Relaxed structures: PdAu3In3Sn3

One point defect at a time was put into PdAu3In3Sn3: Sn vacancy (4-fold site); Pd-on-Sn antisite (6-fold site); Au vacancy (next to 1 Au, 1 In and 6 Sn). The perfect cell has 30 atoms. Its lattice was held, and the atoms relaxed.

PdAu3In3Sn3 (P3m1), relaxed in r2SCAN+rVV10:
{"group": "P3m1", "cell": {"a": 4.431, "c": 13.265}, "sites": [["Au", "1a", 0, 0, 0.208], ["Au", "1c", "2/3", "1/3", 0.5011], ["Au", "1c", "2/3", "1/3", 0.7142], ["In", "1a", 0, 0, 0.4224], ["In", "1c", "2/3", "1/3", 0.2845], ["In", "1c", "2/3", "1/3", 0.9335], ["Pd", "1a", 0, 0, 0.0009], ["Sn", "1a", 0, 0, 0.7959], ["Sn", "1b", "1/3", "2/3", 0.0954], ["Sn", "1b", "1/3", "2/3", 0.6048]]}

A neutral Sn vacancy (4-fold site) in PdAu3In3Sn3 (P3m1), 30-atom cell, relaxed in r2SCAN:
{"group": "P31m", "cell": {"a": 7.72, "c": 13.329}, "sites": [["Au", "1a", 0, 0, 0.7815], ["Au", "2b", "1/3", "2/3", 0.7947], ["Au", "3c", 0, 0.659, 0.4976], ["Au", "3c", 0, 0.6654, 0.285], ["In", "1a", 0, 0, 0.5706], ["In", "2b", "1/3", "2/3", 0.5769], ["In", "3c", 0, 0.6631, 0.716], ["In", "3c", 0, 0.6897, 0.074], ["Pd", "1a", 0, 0, 0.9848], ["Pd", "2b", "1/3", "2/3", 0.0021], ["Sn", "2b", "1/3", "2/3", 0.2041], ["Sn", "3c", 0, 0.3218, 0.3907], ["Sn", "3c", 0, 0.3388, 0.9103]]}

A neutral Sn vacancy (4-fold site) in PdAu3In3Sn3 (P3m1), 30-atom cell, relaxed in PBEsol:
{"group": "P31m", "cell": {"a": 7.679, "c": 13.233}, "sites": [["Au", "1a", 0, 0, 0.782], ["Au", "2b", "1/3", "2/3", 0.7953], ["Au", "3c", 0, 0.6591, 0.4972], ["Au", "3c", 0, 0.6663, 0.2855], ["In", "1a", 0, 0, 0.5707], ["In", "2b", "1/3", "2/3", 0.5773], ["In", "3c", 0, 0.6631, 0.7158], ["In", "3c", 0, 0.6892, 0.074], ["Pd", "1a", 0, 0, 0.9848], ["Pd", "2b", "1/3", "2/3", 0.0023], ["Sn", "2b", "1/3", "2/3", 0.2049], ["Sn", "3c", 0, 0.3228, 0.3901], ["Sn", "3c", 0, 0.3386, 0.9094]]}

A neutral Sn vacancy (4-fold site) in PdAu3In3Sn3 (P3m1), 30-atom cell, relaxed in r2SCAN+rVV10:
{"group": "P31m", "cell": {"a": 7.675, "c": 13.265}, "sites": [["Au", "1a", 0, 0, 0.782], ["Au", "2b", "1/3", "2/3", 0.7947], ["Au", "3c", 0, 0.6589, 0.4974], ["Au", "3c", 0, 0.6675, 0.285], ["In", "1a", 0, 0, 0.5709], ["In", "2b", "1/3", "2/3", 0.5774], ["In", "3c", 0, 0.6633, 0.7156], ["In", "3c", 0, 0.6898, 0.0743], ["Pd", "1a", 0, 0, 0.9852], ["Pd", "2b", "1/3", "2/3", 0.0022], ["Sn", "2b", "1/3", "2/3", 0.2044], ["Sn", "3c", 0, 0.3227, 0.3908], ["Sn", "3c", 0, 0.3385, 0.9094]]}

A neutral Pd-on-Sn antisite (6-fold site) in PdAu3In3Sn3 (P3m1), 30-atom cell, relaxed in r2SCAN:
{"group": "P31m", "cell": {"a": 7.72, "c": 13.329}, "sites": [["Au", "3c", 0, 0.3348, 0.2866], ["Au", "3c", 0, 0.3659, 0.4982], ["Au", "3c", 0, 0.6791, 0.7892], ["In", "3c", 0, 0.339, 0.0664], ["In", "3c", 0, 0.3494, 0.7128], ["In", "3c", 0, 0.7023, 0.5677], ["Pd", "1a", 0, 0, 0.4449], ["Pd", "3c", 0, 0.6705, 0.9992], ["Sn", "1a", 0, 0, 0.9053], ["Sn", "2b", "1/3", "2/3", 0.3877], ["Sn", "2b", "1/3", "2/3", 0.9045], ["Sn", "3c", 0, 0.6779, 0.2076]]}

A neutral Pd-on-Sn antisite (6-fold site) in PdAu3In3Sn3 (P3m1), 30-atom cell, relaxed in PBEsol:
{"group": "P31m", "cell": {"a": 7.679, "c": 13.233}, "sites": [["Au", "3c", 0, 0.3292, 0.2883], ["Au", "3c", 0, 0.3637, 0.4981], ["Au", "3c", 0, 0.6793, 0.7897], ["In", "3c", 0, 0.3377, 0.0673], ["In", "3c", 0, 0.3495, 0.7127], ["In", "3c", 0, 0.7022, 0.5669], ["Pd", "1a", 0, 0, 0.4343], ["Pd", "3c", 0, 0.6698, 0.9991], ["Sn", "1a", 0, 0, 0.9049], ["Sn", "2b", "1/3", "2/3", 0.389], ["Sn", "2b", "1/3", "2/3", 0.9042], ["Sn", "3c", 0, 0.6729, 0.2087]]}

A neutral Pd-on-Sn antisite (6-fold site) in PdAu3In3Sn3 (P3m1), 30-atom cell, relaxed in r2SCAN+rVV10:
{"group": "P31m", "cell": {"a": 7.675, "c": 13.265}, "sites": [["Au", "3c", 0, 0.3318, 0.2878], ["Au", "3c", 0, 0.3657, 0.4985], ["Au", "3c", 0, 0.6792, 0.7893], ["In", "3c", 0, 0.3382, 0.0672], ["In", "3c", 0, 0.3495, 0.7125], ["In", "3c", 0, 0.703, 0.5677], ["Pd", "1a", 0, 0, 0.4383], ["Pd", "3c", 0, 0.6698, 0.9991], ["Sn", "1a", 0, 0, 0.9053], ["Sn", "2b", "1/3", "2/3", 0.3884], ["Sn", "2b", "1/3", "2/3", 0.9036], ["Sn", "3c", 0, 0.6754, 0.208]]}

A neutral Au vacancy (next to 1 Au, 1 In and 6 Sn) in PdAu3In3Sn3 (P3m1), 30-atom cell, relaxed in r2SCAN:
{"group": "P31m", "cell": {"a": 7.72, "c": 13.329}, "sites": [["Au", "1a", 0, 0, 0.4859], ["Au", "2b", "1/3", "2/3", 0.284], ["Au", "2b", "1/3", "2/3", 0.4983], ["Au", "3c", 0, 0.3325, 0.7917], ["In", "1a", 0, 0, 0.0725], ["In", "1a", 0, 0, 0.7134], ["In", "2b", "1/3", "2/3", 0.071], ["In", "2b", "1/3", "2/3", 0.715], ["In", "3c", 0, 0.3307, 0.5743], ["Pd", "3c", 0, 0.3344, 0.9998], ["Sn", "3c", 0, 0.3108, 0.2083], ["Sn", "3c", 0, 0.6661, 0.9086], ["Sn", "3c", 0, 0.6723, 0.3918]]}

A neutral Au vacancy (next to 1 Au, 1 In and 6 Sn) in PdAu3In3Sn3 (P3m1), 30-atom cell, relaxed in PBEsol:
{"group": "P31m", "cell": {"a": 7.679, "c": 13.233}, "sites": [["Au", "1a", 0, 0, 0.4846], ["Au", "2b", "1/3", "2/3", 0.2847], ["Au", "2b", "1/3", "2/3", 0.498], ["Au", "3c", 0, 0.3318, 0.7924], ["In", "1a", 0, 0, 0.0687], ["In", "1a", 0, 0, 0.7129], ["In", "2b", "1/3", "2/3", 0.072], ["In", "2b", "1/3", "2/3", 0.715], ["In", "3c", 0, 0.3303, 0.5744], ["Pd", "3c", 0, 0.3353, 0.9999], ["Sn", "3c", 0, 0.3065, 0.2098], ["Sn", "3c", 0, 0.6655, 0.9079], ["Sn", "3c", 0, 0.6719, 0.391]]}

A neutral Au vacancy (next to 1 Au, 1 In and 6 Sn) in PdAu3In3Sn3 (P3m1), 30-atom cell, relaxed in r2SCAN+rVV10:
{"group": "P31m", "cell": {"a": 7.675, "c": 13.265}, "sites": [["Au", "1a", 0, 0, 0.4856], ["Au", "2b", "1/3", "2/3", 0.2844], ["Au", "2b", "1/3", "2/3", 0.4983], ["Au", "3c", 0, 0.3322, 0.792], ["In", "1a", 0, 0, 0.0717], ["In", "1a", 0, 0, 0.7127], ["In", "2b", "1/3", "2/3", 0.0716], ["In", "2b", "1/3", "2/3", 0.7146], ["In", "3c", 0, 0.3304, 0.5748], ["Pd", "3c", 0, 0.3346, 0.9999], ["Sn", "3c", 0, 0.3086, 0.2091], ["Sn", "3c", 0, 0.6659, 0.9076], ["Sn", "3c", 0, 0.6727, 0.3913]]}
